Relaxed surfaces of Zn2Ti2ScNbO10 (Pbcm)

Miller indices refer to the conventional cell with roughly a = 10.0 Å, b = 10.3 Å, c = 7.6 Å. A slab's termination, or an adsorbate's site, needn't be the most stable one. Unless it was free, the lattice is the bulk crystal's, which may come from another functional.

A (102) slab (12 Nb, 120 O, 12 Sc, 24 Ti and 24 Zn atoms), relaxed in r2SCAN with the first 64 atoms held:
192
Lattice="10.2546 0 0 0 21.2995 0 0 0 24.2619" pbc="T T F"
O 5.776 1.721 10.984
O 9.585 1.669 11.004
O 9.695 6.83 11.008
O 5.797 12.319 11.004
O 9.606 12.371 10.984
O 5.687 17.479 11.008
O 5.687 6.868 11.11
O 9.695 17.518 11.11
O 2.627 0.838 11.319
O 2.5 11.488 11.319
O 2.564 6.01 11.377
O 2.564 16.66 11.377
Zn 7.739 0.49 11.451
Zn 7.691 5.696 11.496
Zn 7.643 11.14 11.451
Zn 7.691 16.346 11.496
Sc 0.719 0.022 11.629
Nb 0.615 10.626 11.647
Sc 4.408 10.671 11.629
Nb 4.513 21.275 11.647
Ti 0.722 5.242 11.672
Ti 4.405 5.24 11.667
Ti 0.722 15.889 11.667
Ti 4.405 15.891 11.672
O 6.252 4.442 11.949
O 9.094 9.88 11.93
O 9.13 15.091 11.949
O 6.288 20.529 11.93
O 9.13 4.457 11.99
O 6.322 9.72 11.991
O 6.252 15.107 11.99
O 9.06 20.37 11.991
O 1.125 3.593 12.272
O 4.002 3.609 12.313
O 3.967 8.82 12.332
O 1.194 8.98 12.271
O 4.002 14.243 12.272
O 1.125 14.258 12.313
O 1.161 19.47 12.332
O 3.933 19.63 12.271
Ti 5.85 2.81 12.595
Ti 9.532 2.809 12.59
Sc 9.536 8.028 12.633
Nb 5.742 8.074 12.615
Ti 5.85 13.458 12.59
Ti 9.532 13.46 12.595
Sc 5.846 18.678 12.633
Nb 9.64 18.724 12.615
Zn 2.564 2.354 12.765
Zn 2.516 7.56 12.811
Zn 2.564 13.004 12.765
Zn 2.611 18.21 12.811
O 7.691 2.04 12.885
O 7.628 7.212 12.943
O 7.691 12.69 12.885
O 7.754 17.862 12.943
O 4.568 1.182 13.152
O 0.559 11.832 13.152
O 0.559 1.22 13.254
O 4.479 6.329 13.278
O 0.67 6.381 13.258
O 4.568 11.87 13.254
O 0.649 16.978 13.278
O 4.457 17.031 13.258
O 2.698 9.732 7.421
O 2.429 20.381 7.421
O 9.769 0.314 7.493
O 5.564 5.306 7.471
O 5.613 10.964 7.493
O 9.818 15.955 7.471
O 5.893 0.131 7.586
O 9.907 5.452 7.563
O 9.489 10.78 7.586
O 5.475 16.101 7.563
O 2.573 4.417 7.745
O 2.555 15.067 7.745
O 6.259 8.506 7.991
Sc 0.735 9.402 8.042
O 9.123 19.156 7.991
Sc 4.392 20.051 8.042
Nb 4.44 9.467 8.074
Zn 7.743 9.773 8.055
Nb 0.687 20.117 8.074
Zn 7.639 20.423 8.055
O 9.166 3.074 8.219
Ti 0.84 4.033 8.233
Ti 4.43 4.075 8.199
O 9.093 8.263 8.244
O 6.216 13.723 8.219
Ti 0.698 14.725 8.199
Ti 4.288 14.683 8.233
O 6.289 18.913 8.244
Zn 7.681 4.282 8.277
Zn 7.701 14.932 8.277
O 6.267 3.042 8.354
O 9.114 13.692 8.354
O 4.077 2.206 8.588
O 1.051 12.856 8.588
O 4.051 7.706 8.8
O 1.077 18.356 8.8
O 1.103 2.301 8.853
Sc 5.843 6.716 8.893
O 1.17 7.564 8.851
O 4.024 12.951 8.853
Sc 9.539 17.366 8.893
O 3.957 18.213 8.851
Ti 5.814 1.394 8.956
Ti 9.55 1.467 8.952
Nb 9.685 6.68 8.986
Ti 9.568 12.043 8.956
Ti 5.832 12.116 8.952
Nb 5.697 17.33 8.986
O 7.767 0.672 9.386
O 7.777 5.875 9.393
O 7.615 11.321 9.386
O 7.605 16.525 9.393
Zn 2.635 1.402 9.476
Zn 2.679 6.595 9.502
Zn 2.492 12.051 9.476
Zn 2.448 17.244 9.502
O 4.405 10.426 9.641
O 0.722 21.076 9.641
O 4.397 5.036 9.747
O 0.691 10.489 9.695
O 0.73 15.685 9.747
O 4.437 21.139 9.695
O 0.737 4.991 9.771
O 4.391 15.641 9.771
O 5.857 3.015 14.515
O 9.518 3.059 14.49
O 5.864 13.708 14.49
O 9.525 13.664 14.515
O 5.818 8.21 14.567
O 9.532 8.274 14.621
O 5.85 18.923 14.621
O 9.564 18.86 14.567
Zn 7.575 1.455 14.76
Zn 7.62 6.649 14.786
Zn 7.807 12.105 14.76
Zn 7.762 17.298 14.786
O 2.477 2.175 14.869
O 2.488 7.378 14.876
O 2.65 12.825 14.869
O 2.639 18.028 14.876
Nb 0.57 1.37 15.276
Ti 0.705 6.584 15.31
Ti 4.44 6.657 15.306
Nb 4.557 12.019 15.276
Ti 4.422 17.233 15.31
Ti 0.687 17.306 15.306
O 9.085 0.487 15.411
Sc 4.411 1.334 15.369
O 9.151 5.749 15.409
O 6.297 11.136 15.411
Sc 0.716 11.984 15.369
O 6.231 16.399 15.409
O 6.204 0.344 15.462
O 9.178 10.994 15.462
O 6.178 5.844 15.674
O 9.204 16.494 15.674
O 3.987 5.008 15.908
O 1.14 15.658 15.908
Zn 2.574 3.768 15.985
Ti 9.415 4.017 16.029
O 1.089 4.976 16.043
O 3.965 10.437 16.018
Zn 2.553 14.418 15.985
Ti 5.967 14.667 16.029
O 4.039 15.626 16.043
O 1.162 21.086 16.018
Ti 5.825 3.975 16.063
Ti 9.557 14.625 16.063
Zn 2.615 8.927 16.207
Nb 9.568 9.233 16.187
Sc 5.862 9.298 16.22
Zn 2.512 19.576 16.207
Nb 5.814 19.882 16.187
Sc 9.519 19.948 16.22
O 1.131 10.194 16.271
O 3.996 20.843 16.271
O 7.682 3.633 16.516
O 7.7 14.283 16.516
O 0.347 2.598 16.699
O 4.362 7.92 16.676
O 4.78 13.248 16.699
O 0.766 18.569 16.676
O 4.691 2.745 16.791
O 0.486 7.736 16.769
O 7.826 8.968 16.841
O 0.436 13.394 16.791
O 4.641 18.386 16.769
O 7.556 19.618 16.841

A (120) slab (12 Nb, 120 O, 12 Sc, 24 Ti and 24 Zn atoms), relaxed in r2SCAN with the first 88 atoms held:
192
Lattice="7.5601 0 0 0 22.398 0 0 0 29.0897" pbc="T T F"
O 0.022 14.437 12.008
O 3.758 14.437 12.008
Zn 1.89 0.238 12.135
Zn 5.67 0.281 12.05
O 0.054 18.297 12.102
O 3.726 18.297 12.102
O 5.67 8.61 12.204
O 5.67 11.818 12.207
Sc 5.67 18.854 12.209
O 1.89 8.777 12.252
O 1.89 11.76 12.319
Nb 1.89 18.85 12.324
O 0.022 4.045 12.424
O 3.758 4.045 12.424
O 0 1.095 12.523
O 3.78 1.095 12.523
Ti 3.783 16.181 12.453
Ti 7.557 16.181 12.453
O 1.89 16.611 12.592
O 5.67 16.651 12.637
O 1.89 20.68 12.615
Zn 0 12.593 12.677
Zn 3.78 12.593 12.677
O 5.67 20.816 12.723
O 3.835 6.586 13.096
O 7.506 6.586 13.096
Nb 5.67 7.088 13.417
Sc 1.89 6.996 13.487
Sc 5.67 10.168 13.503
Nb 1.89 10.077 13.573
O 0.054 10.579 13.894
O 3.726 10.579 13.894
Zn 0 4.572 14.314
Zn 3.78 4.572 14.314
O 1.89 18.746 14.268
O 1.89 0.513 14.353
O 5.67 0.553 14.398
O 5.67 18.883 14.376
Ti 0.003 0.984 14.537
Ti 3.777 0.984 14.537
O 0 16.07 14.467
O 3.78 16.07 14.467
O 3.802 13.12 14.566
O 7.538 13.12 14.566
O 5.67 5.405 14.671
O 5.67 8.387 14.738
Nb 5.67 20.713 14.666
O 1.89 5.347 14.784
O 1.89 8.555 14.786
Sc 1.89 20.709 14.782
Zn 1.89 16.883 14.94
Zn 5.67 16.927 14.855
O 3.835 21.266 14.889
O 7.506 21.266 14.889
O 3.802 2.728 14.982
O 7.538 2.728 14.982
O 5.67 11.099 15.545
O 1.89 11.158 15.551
Ti 0.003 14.495 15.727
Ti 3.777 14.495 15.727
Ti 3.783 11.521 15.821
Ti 7.557 11.521 15.821
O 1.89 14.917 16.004
O 5.67 14.858 15.997
O 0.022 0.891 16.567
O 3.758 0.891 16.567
Zn 5.67 9.133 16.609
O 0.054 4.751 16.66
O 3.726 4.751 16.66
Zn 1.89 9.089 16.693
Sc 5.67 5.307 16.767
O 5.67 17.462 16.762
O 1.89 17.629 16.811
O 5.67 20.67 16.765
Nb 1.89 5.303 16.882
O 1.89 20.612 16.878
Ti 3.783 2.634 17.012
Ti 7.557 2.634 17.012
O 0.022 12.896 16.982
O 3.758 12.896 16.982
O 0 9.947 17.081
O 3.78 9.947 17.081
O 1.89 3.065 17.151
O 5.67 3.105 17.195
O 1.89 7.133 17.173
Zn 0 21.444 17.235
Zn 3.78 21.444 17.235
O 5.67 7.27 17.281
O 0.103 9.338 7.245
O 3.677 9.338 7.245
O 3.785 5.674 7.404
O 7.555 5.674 7.404
O 5.67 22.044 7.631
Sc 5.67 9.831 7.686
O 1.89 22.328 7.709
O 5.67 3.04 7.836
Nb 1.89 9.82 7.837
O 1.89 2.992 7.943
Zn 3.852 3.812 7.998
Zn 7.488 3.812 7.998
Ti 3.788 7.234 8.04
Ti 7.552 7.234 8.04
O 5.67 7.786 7.967
O 1.89 11.632 7.988
O 1.89 7.684 8.089
O 5.67 11.822 8.068
O 3.863 19.934 8.619
O 7.478 19.934 8.619
Sc 5.67 1.339 8.833
Nb 5.67 20.681 8.835
Nb 1.89 1.311 8.906
Sc 1.89 20.673 8.915
O 0.038 1.615 9.439
O 3.742 1.615 9.439
O 1.89 9.808 9.727
O 5.67 9.96 9.742
O 1.89 14.111 9.762
O 5.67 14.138 9.751
Zn 3.788 18.289 9.836
Zn 7.552 18.289 9.836
O 3.83 7.206 9.939
O 7.51 7.206 9.939
Nb 5.67 11.858 9.909
O 3.799 4.234 9.986
O 7.541 4.234 9.986
Sc 1.89 11.86 10.072
Ti 0.01 14.492 10.141
Ti 3.77 14.492 10.141
O 1.89 18.836 10.245
O 5.67 18.79 10.173
O 5.67 21.873 10.212
O 1.89 22.075 10.242
O 3.838 12.398 10.265
O 7.502 12.398 10.265
O 0.001 16.268 10.313
O 3.779 16.268 10.313
Zn 1.89 7.908 10.443
Zn 5.67 8.011 10.356
O 5.67 2.232 11.017
O 1.89 2.311 11.029
Ti 3.782 2.591 11.197
Ti 7.558 2.591 11.197
Ti 3.786 5.507 11.218
Ti 7.554 5.507 11.218
O 1.89 6.068 11.434
O 5.67 5.98 11.469
O 3.832 15.49 17.582
O 7.508 15.49 17.582
Nb 5.67 15.856 18.049
Sc 5.67 18.991 18.025
Sc 1.89 15.771 18.126
Nb 1.89 18.914 18.119
O 0.062 19.472 18.441
O 3.718 19.472 18.441
O 1.89 5.226 18.89
Zn 0.051 13.359 18.949
Zn 3.729 13.359 18.949
O 0.004 2.671 18.973
O 3.776 2.671 18.973
O 1.89 9.277 18.983
O 5.67 9.366 18.996
Ti 0 9.87 18.988
Ti 3.78 9.87 18.988
O 5.67 14.143 19.029
O 5.67 5.361 19.103
O 3.799 22.098 19.083
O 7.541 22.098 19.083
Nb 5.67 7.203 19.172
O 1.89 14.069 19.161
Zn 5.67 3.19 19.337
Sc 1.89 7.19 19.271
Zn 1.89 3.191 19.363
O 5.67 17.203 19.372
O 1.89 17.419 19.392
O 0.01 11.436 19.573
O 3.77 11.436 19.573
O 3.882 7.677 19.741
O 7.458 7.677 19.741
O 5.67 20.142 20.023
O 1.89 20.189 20.079
Ti 3.785 0.922 20.348
Ti 7.555 0.922 20.348
Ti 3.791 20.474 20.395
Ti 7.549 20.474 20.395
O 1.89 1.551 20.55
O 5.67 1.565 20.55
Zn 5.67 18.298 21.018
Zn 1.89 18.344 21.123
O 3.792 18.835 21.401
O 7.548 18.835 21.401
O 3.796 21.921 21.525
O 7.544 21.921 21.525

A (010) slab (4 Nb, 40 O, 4 Sc, 8 Ti and 8 Zn atoms), relaxed in r2SCAN with the first 24 atoms held:
64
Lattice="7.5601 0 0 0 9.9563 0 0 0 23.8486" pbc="T T F"
O 1.89 4.412 9.805
O 5.67 4.583 9.838
O 0.022 9.502 9.769
O 3.758 9.502 9.769
O 5.67 7.265 11.144
O 0 2.123 11.208
O 3.78 2.123 11.208
Zn 5.67 3.063 11.16
Zn 0 8.169 11.208
Zn 3.78 8.169 11.208
Zn 1.89 3.063 11.256
O 1.89 7.265 11.271
O 5.67 4.412 12.611
O 1.89 4.583 12.577
O 3.802 9.502 12.646
O 7.538 9.502 12.646
Ti 0.003 1.3 13.049
Ti 3.777 1.3 13.049
O 5.67 1.746 13.123
O 1.89 1.803 13.102
Sc 5.67 6.392 13.052
Nb 1.89 6.343 13.157
O 0.054 6.936 13.212
O 3.726 6.936 13.212
O 1.89 5.317 7.406
O 3.81 0.442 7.533
O 7.53 0.442 7.533
O 5.67 5.472 7.479
O 1.89 8.207 7.936
O 5.67 8.214 7.927
O 0.076 3.023 7.961
O 3.704 3.023 7.961
Sc 5.67 3.603 8.053
Nb 1.89 3.677 8.117
Ti 0.008 8.735 8.1
Ti 3.772 8.735 8.1
Nb 5.67 6.354 9.126
Ti 0.004 1.348 9.238
Ti 3.776 1.348 9.238
O 3.832 6.926 9.204
O 7.508 6.926 9.204
O 1.89 1.736 9.29
O 5.67 1.821 9.283
Sc 1.89 6.453 9.254
O 3.828 3.063 14.293
O 7.512 3.063 14.293
Nb 5.67 3.625 14.414
O 5.67 8.207 14.355
O 1.89 8.255 14.364
Sc 1.89 3.573 14.525
Ti 3.789 8.662 14.505
Ti 7.551 8.662 14.505
O 0.007 0.458 14.943
O 3.773 0.458 14.943
O 1.89 5.551 14.966
O 5.67 5.376 15.054
Zn 1.89 7.114 16.145
Zn 5.67 7.06 16.091
Zn 0.03 1.978 16.162
Zn 3.75 1.978 16.162
O 5.67 2.543 16.161
O 3.787 7.668 16.179
O 7.553 7.668 16.179
O 1.89 2.541 16.305

A (110) slab (8 Nb, 80 O, 8 Sc, 16 Ti and 16 Zn atoms), relaxed in r2SCAN with the first 53 atoms held:
128
Lattice="7.5601 0 0 0 14.2929 0 0 0 29.1689" pbc="T T F"
O 5.67 12.135 11.955
O 1.89 12.189 11.98
O 1.89 7.857 12.234
Zn 5.67 9.932 12.336
O 5.67 7.952 12.38
Zn 1.89 9.863 12.403
Ti 3.783 12.447 12.352
Ti 7.557 12.447 12.352
O 0 2.897 12.519
O 3.78 2.897 12.519
O 0 10.552 13.044
O 3.78 10.552 13.044
Ti 0.003 1.002 13.211
Ti 3.777 1.002 13.211
Zn 1.89 3.517 13.227
Zn 5.67 3.586 13.16
O 1.89 5.497 13.184
O 5.67 5.592 13.33
O 1.89 1.314 13.608
O 5.67 1.26 13.583
O 0.022 13.38 13.891
O 3.758 13.38 13.891
Nb 5.67 7.234 14.189
Sc 1.89 7.193 14.297
O 3.835 7.687 14.576
O 7.506 7.687 14.576
O 1.89 9.417 14.593
O 5.67 9.441 14.648
Ti 0.003 9.805 14.917
Ti 3.777 9.805 14.917
O 5.67 3.484 15.138
O 1.89 3.627 15.238
O 3.835 1.281 15.338
O 7.506 1.281 15.338
Sc 1.89 1.545 15.84
Nb 5.67 1.654 15.802
Zn 0 13.277 15.85
Zn 3.78 13.277 15.85
O 3.802 11.316 15.895
O 7.538 11.316 15.895
O 5.67 6.524 16.164
O 1.89 6.433 16.252
O 1.89 13.861 16.543
O 5.67 13.952 16.454
O 0.022 9.069 16.811
O 3.758 9.069 16.811
Nb 1.89 4.438 16.904
Sc 5.67 4.546 16.866
Zn 0 7.108 16.857
Zn 3.78 7.108 16.857
O 0.054 4.811 17.368
O 3.726 4.811 17.368
O 5.67 2.465 17.469
O 1.89 2.864 7.365
O 5.67 2.874 7.361
Ti 3.781 3.043 7.878
Ti 7.559 3.043 7.878
O 5.67 10.768 7.954
O 1.89 10.999 8.123
O 3.861 8.454 8.198
O 7.479 8.454 8.198
O 0.002 4.601 8.682
O 3.778 4.601 8.682
Sc 1.89 9.063 8.719
Nb 5.67 9.097 8.658
Zn 3.799 6.552 8.837
Zn 7.542 6.552 8.837
O 5.67 13.917 9.22
O 1.89 13.845 9.305
O 5.67 6.94 9.404
O 3.785 2.204 9.526
O 7.555 2.204 9.526
O 1.89 6.937 9.479
Zn 3.828 0.142 9.692
Zn 7.512 0.142 9.692
Nb 1.89 11.915 9.715
Sc 5.67 11.972 9.663
O 5.67 9.794 10.341
O 0.041 12.118 10.267
O 3.739 12.118 10.267
O 1.89 9.956 10.434
Ti 0 3.67 10.712
Ti 3.78 3.67 10.712
O 1.89 3.943 10.884
O 5.67 3.988 10.943
O 0.055 5.666 11.081
O 3.725 5.666 11.081
Sc 5.67 6.259 11.296
Nb 1.89 6.233 11.385
O 3.789 0.111 11.676
O 7.551 0.111 11.676
O 1.89 2.576 17.549
Ti 3.792 10.575 17.77
Ti 7.548 10.575 17.77
O 5.67 11.05 17.998
O 1.89 11.07 18.001
O 0.059 12.782 18.174
O 3.721 12.782 18.174
Sc 5.67 13.163 18.375
Nb 1.89 13.134 18.532
O 3.806 7.036 18.792
O 7.535 7.036 18.792
O 5.67 4.841 19.076
O 1.89 4.886 19.088
Zn 1.89 2.536 19.51
Zn 5.67 2.592 19.484
Ti 3.786 5.005 19.529
Ti 7.555 5.005 19.529
O 0.004 9.885 19.556
O 3.776 9.885 19.556
O 1.89 0.408 19.67
O 5.67 0.498 19.76
O 0.011 3.165 19.939
O 3.769 3.165 19.939
Zn 5.67 10.225 20.136
Zn 1.89 10.248 20.167
Ti 3.782 7.758 20.379
Ti 7.558 7.758 20.379
O 1.89 12.246 20.399
O 5.67 12.19 20.527
O 1.89 8.334 20.758
O 5.67 8.328 20.766
O 0.002 6.062 21.047
O 3.778 6.062 21.047
Nb 5.67 13.819 21.352
Sc 1.89 13.846 21.486
O 3.924 14.009 22.071
O 7.416 14.009 22.071

A (010) slab (8 Nb, 80 O, 8 Sc, 16 Ti and 16 Zn atoms), relaxed in r2SCAN:
128
Lattice="7.5601 0 0 0 19.9126 0 0 0 25.2815" pbc="T T F"
O 5.67 7.31 7.558
O 1.89 7.354 7.679
Zn 3.841 7.973 7.655
Zn 7.499 7.973 7.655
O 0.004 2.381 7.788
O 3.776 2.381 7.788
Zn 1.89 2.927 7.837
Zn 5.67 2.911 7.82
O 3.784 9.667 8.514
O 7.556 9.667 8.514
O 5.67 14.474 8.742
O 1.89 4.613 8.836
O 1.89 14.61 8.76
O 0.028 19.58 8.936
O 3.752 19.58 8.936
O 5.67 4.42 9.041
O 1.89 11.654 9.341
O 5.67 11.677 9.286
O 0.098 16.91 9.282
O 3.682 16.91 9.282
Ti 0.01 1.401 9.45
Ti 3.77 1.401 9.45
Nb 1.89 6.361 9.403
Sc 5.67 6.374 9.373
Sc 5.67 16.364 9.382
Ti 0.012 11.11 9.457
Ti 3.768 11.11 9.457
Nb 1.89 16.239 9.513
O 1.89 1.845 9.642
O 5.67 1.774 9.628
O 0.041 6.964 9.603
O 3.739 6.964 9.603
Nb 5.67 13.537 10.331
O 3.845 12.958 10.514
O 7.495 12.958 10.514
Sc 1.89 13.429 10.535
Ti 0.001 18.702 10.54
Ti 3.779 18.702 10.54
O 5.67 18.119 10.63
O 1.89 8.27 10.657
O 3.835 3.087 10.801
O 7.506 3.087 10.801
O 5.67 8.153 10.787
O 1.89 18.147 10.776
Nb 5.67 3.655 10.901
Sc 1.89 3.61 10.996
Ti 0.015 8.458 10.989
Ti 3.765 8.458 10.989
O 3.799 10.302 11.134
O 7.541 10.302 11.134
O 5.67 15.318 11.114
O 1.89 5.606 11.239
O 1.89 15.423 11.187
O 0.001 0.427 11.281
O 3.779 0.427 11.281
O 5.67 5.432 11.387
O 5.67 12.646 12.446
Zn 5.67 16.722 12.469
Zn 3.833 11.747 12.569
Zn 7.507 11.747 12.569
O 1.89 12.647 12.552
Zn 1.89 16.871 12.564
O 3.846 17.682 12.621
O 7.494 17.682 12.621
Zn 0.053 1.791 12.713
Zn 3.727 1.791 12.713
O 5.67 2.691 12.729
Zn 5.67 6.914 12.718
O 0.066 7.725 12.66
O 3.714 7.725 12.66
O 1.89 2.69 12.836
Zn 1.89 6.766 12.813
O 1.89 15.388 13.894
O -0.001 10.384 14
O 3.781 10.384 14
O 5.67 15.562 14.043
O 0.019 0.346 14.148
O 3.761 0.346 14.148
O 5.67 5.467 14.094
O 1.89 5.362 14.167
Sc 5.67 13.567 14.285
Ti 3.795 18.414 14.293
Ti 7.545 18.414 14.293
Nb 1.89 13.611 14.381
O 5.67 8.191 14.505
O 0.054 13.044 14.48
O 3.726 13.044 14.48
O 1.89 18.109 14.495
O 5.67 18.226 14.624
Sc 5.67 3.472 14.746
O 1.89 8.162 14.652
Ti 3.781 8.745 14.741
Ti 7.559 8.745 14.741
O 0.065 3.002 14.768
O 3.715 3.002 14.768
Nb 1.89 3.581 14.95
O 5.67 11.801 15.639
O 1.89 11.731 15.654
O 3.821 16.92 15.678
O 7.519 16.92 15.678
Ti 3.792 1.154 15.825
Ti 7.548 1.154 15.825
Nb 5.67 6.283 15.769
Ti 3.79 11.357 15.832
Ti 7.55 11.357 15.832
O 5.67 1.698 15.94
Sc 1.89 6.408 15.899
Sc 1.89 16.33 15.909
Nb 5.67 16.317 15.879
O 1.89 1.721 15.995
O 3.878 6.954 15.999
O 7.462 6.954 15.999
O 1.89 14.376 16.24
O 3.808 9.624 16.345
O 7.532 9.624 16.345
O 5.67 14.569 16.445
O 1.89 4.517 16.539
O 5.67 4.654 16.521
O 0.004 19.623 16.767
O 3.776 19.623 16.767
Zn 5.67 12.883 17.444
O 3.784 12.337 17.494
O 7.556 12.337 17.494
Zn 1.89 12.868 17.462
O 5.67 17.31 17.602
Zn 0.061 17.929 17.626
Zn 3.719 17.929 17.626
O 1.89 17.266 17.723
